Relaxed surfaces of TmPtAs (P63/mmc)

Miller indices refer to the conventional cell with roughly a = 4.3 Å, c = 15.3 Å. A slab's termination, or an adsorbate's site, needn't be the most stable one. Unless it was free, the lattice is the bulk crystal's, which may come from another functional.

A (0001) slab (8 As, 8 Pt and 8 Tm atoms), relaxed in RPBE:
24
Lattice="4.3054 0 0 0 7.4573 0 0 0 30.4852" pbc="T T F"
Tm 0 7.318 8.108
As 2.153 1.379 9.093
As 0 4.892 9.378
Pt 0 2.418 9.663
Pt 2.153 6.291 9.778
Tm 2.153 3.733 11.312
Tm 0 0.028 11.476
As 0 2.513 13.168
As 2.153 6.206 13.155
Pt 2.153 1.247 13.534
Pt 0 4.988 13.571
Tm 2.153 3.739 15.229
Tm 0 0.011 15.257
Pt 2.153 1.26 16.915
Pt 0 4.976 16.952
As 0 2.477 17.33
As 2.153 6.242 17.318
Tm 2.153 3.757 19.009
Tm 0 0.005 19.173
Pt 0 2.562 20.707
Pt 2.153 6.147 20.822
As 2.153 1.164 21.107
As 0 5.107 21.392
Tm 2.153 3.589 22.378

A (0001) slab with N added as an adsorbate (16 As, 1 N, 16 Pt and 16 Tm atoms), relaxed in RPBE with the first 38 atoms held:
49
Lattice="4.3054 7.4573 0 -4.3054 7.4573 0 0 0 30.4852" pbc="T T F"
Tm 0 7.318 6.858
Tm 0 14.775 6.858
As -2.153 8.836 7.843
As 2.153 8.836 7.843
As 0 4.892 8.128
As 0 12.35 8.128
Pt 0 2.418 8.413
Pt 0 9.876 8.413
Pt -2.153 6.291 8.528
Pt 2.153 6.291 8.528
Tm -2.153 3.733 10.062
Tm 2.153 3.733 10.062
Tm 0 0.028 10.226
Tm 0 7.485 10.226
As 0 2.513 11.918
As -2.153 6.206 11.905
As 2.153 6.206 11.905
As 0 9.971 11.918
Pt 0 4.988 12.321
Pt -2.153 8.705 12.284
Pt 2.153 8.705 12.284
Pt 0 12.445 12.321
Tm 0 0.011 14.007
Tm -2.153 3.739 13.979
Tm 2.153 3.739 13.979
Tm 0 7.468 14.007
Pt 0 4.976 15.702
Pt -2.153 8.717 15.665
Pt 2.153 8.717 15.665
Pt 0 12.433 15.702
As 0 2.477 16.08
As -2.153 6.242 16.068
As 2.153 6.242 16.068
As 0 9.934 16.08
Tm -2.153 3.757 17.759
Tm 2.153 3.757 17.759
Tm 0 0.005 17.923
Tm 0 7.462 17.923
Pt 0 2.517 19.325
Pt 0 9.991 19.47
Pt -2.175 6.122 19.623
Pt 2.175 6.122 19.623
As 0 5.052 19.915
As -2.147 8.625 19.885
As 2.147 8.625 19.885
As 0 12.44 20.192
Tm -1.96 3.614 21.3
Tm 1.96 3.614 21.3
N 0 4.415 21.762

A (0001) slab with N added as an adsorbate (16 As, 1 N, 16 Pt and 16 Tm atoms), relaxed in RPBE with the first 38 atoms held:
49
Lattice="4.3054 7.4573 0 -4.3054 7.4573 0 0 0 30.4852" pbc="T T F"
Tm 0 7.318 6.858
Tm 0 14.775 6.858
As -2.153 8.836 7.843
As 2.153 8.836 7.843
As 0 4.892 8.128
As 0 12.35 8.128
Pt 0 2.418 8.413
Pt 0 9.876 8.413
Pt -2.153 6.291 8.528
Pt 2.153 6.291 8.528
Tm -2.153 3.733 10.062
Tm 2.153 3.733 10.062
Tm 0 0.028 10.226
Tm 0 7.485 10.226
As 0 2.513 11.918
As -2.153 6.206 11.905
As 2.153 6.206 11.905
As 0 9.971 11.918
Pt 0 4.988 12.321
Pt -2.153 8.705 12.284
Pt 2.153 8.705 12.284
Pt 0 12.445 12.321
Tm 0 0.011 14.007
Tm -2.153 3.739 13.979
Tm 2.153 3.739 13.979
Tm 0 7.468 14.007
Pt 0 4.976 15.702
Pt -2.153 8.717 15.665
Pt 2.153 8.717 15.665
Pt 0 12.433 15.702
As 0 2.477 16.08
As -2.153 6.242 16.068
As 2.153 6.242 16.068
As 0 9.934 16.08
Tm -2.153 3.757 17.759
Tm 2.153 3.757 17.759
Tm 0 0.005 17.923
Tm 0 7.462 17.923
Pt 0 2.469 19.328
As 0 5.038 19.463
Pt 0 10.02 19.581
Pt -2.215 6.163 19.678
Pt 2.215 6.163 19.678
As -2.134 8.659 19.854
As 2.134 8.659 19.854
As 0 12.439 20.249
Tm -1.719 3.662 21.466
Tm 1.719 3.662 21.466
N 0 3.774 22.518
